Relaxed structures from a DFT study of a 4-layer stack of InSe in AbbA BaaB AbbA BaaB stacking; sites lettered from the bottom, anions in capitals

They can include metastable forms, forms that only their symmetry keeps from distorting, and reference structures, such as a clean host or a free molecule. Many lattices were held, and may come from another functional.

A free-standing sheet (8 In and 8 Se atoms), relaxed in r2SCAN+rVV10:
16
Lattice="3.4685 -2.0026 0 3.4685 2.0026 0 0 0 45" pbc="T T F"
Se 0 0 7.064
In 2.312 0 8.343
In 2.312 0 11.132
Se 0 0 12.411
Se 2.312 0 15.574
In 0 0 16.853
In 0 0 19.641
Se 2.312 0 20.921
Se 0 0 24.079
In 2.312 0 25.359
In 2.312 0 28.147
Se 0 0 29.426
Se 2.312 0 32.589
In 0 0 33.868
In 0 0 36.657
Se 2.312 0 37.936

A free-standing sheet (2 In and 2 Se atoms), relaxed in r2SCAN+rVV10:
4
Lattice="3.4685 -2.0026 0 3.4685 2.0026 0 0 0 45" pbc="T T F"
Se 0 0 19.826
In 2.312 0 21.106
In 2.312 0 23.894
Se 0 0 25.174

A free-standing sheet (8 In and 8 Se atoms), relaxed in rev-vdW-DF2:
16
Lattice="3.4942 -2.0174 0 3.4942 2.0174 0 0 0 46" pbc="T T F"
Se 0 0 7.578
In 2.329 0 8.877
In 2.329 0 11.682
Se 0 0 12.983
Se 2.329 0 16.058
In 0 0 17.359
In 0 0 20.165
Se 2.329 0 21.466
Se 0 0 24.534
In 2.329 0 25.835
In 2.329 0 28.641
Se 0 0 29.942
Se 2.329 0 33.017
In 0 0 34.318
In 0 0 37.123
Se 2.329 0 38.422

A free-standing sheet (2 In and 2 Se atoms), relaxed in rev-vdW-DF2:
4
Lattice="3.4942 -2.0174 0 3.4942 2.0174 0 0 0 46" pbc="T T F"
Se 0 0 20.299
In 2.329 0 21.599
In 2.329 0 24.401
Se 0 0 25.701

A free-standing sheet (8 In and 8 Se atoms), relaxed in optB86b-vdW:
16
Lattice="3.4831 -2.011 0 3.4831 2.011 0 0 0 46" pbc="T T F"
Se 0 0 7.57
In 2.322 0 8.874
In 2.322 0 11.672
Se 0 0 12.979
Se 2.322 0 16.053
In 0 0 17.359
In 0 0 20.158
Se 2.322 0 21.465
Se 0 0 24.535
In 2.322 0 25.842
In 2.322 0 28.641
Se 0 0 29.947
Se 2.322 0 33.021
In 0 0 34.328
In 0 0 37.126
Se 2.322 0 38.43

A free-standing sheet (2 In and 2 Se atoms), relaxed in optB86b-vdW:
4
Lattice="3.4831 -2.011 0 3.4831 2.011 0 0 0 46" pbc="T T F"
Se 0 0 20.297
In 2.322 0 21.602
In 2.322 0 24.398
Se 0 0 25.703

A free-standing sheet (8 In and 8 Se atoms), relaxed in LDA:
16
Lattice="3.422 -1.9757 0 3.422 1.9757 0 0 0 45" pbc="T T F"
Se 0 0 7.438
In 2.281 0 8.72
In 2.281 0 11.462
Se 0 0 12.749
Se 2.281 0 15.705
In 0 0 16.991
In 0 0 19.736
Se 2.281 0 21.022
Se 0 0 23.978
In 2.281 0 25.264
In 2.281 0 28.009
Se 0 0 29.295
Se 2.281 0 32.251
In 0 0 33.538
In 0 0 36.28
Se 2.281 0 37.562

A free-standing sheet (2 In and 2 Se atoms), relaxed in LDA:
4
Lattice="3.422 -1.9757 0 3.422 1.9757 0 0 0 45" pbc="T T F"
Se 0 0 19.848
In 2.281 0 21.13
In 2.281 0 23.87
Se 0 0 25.152
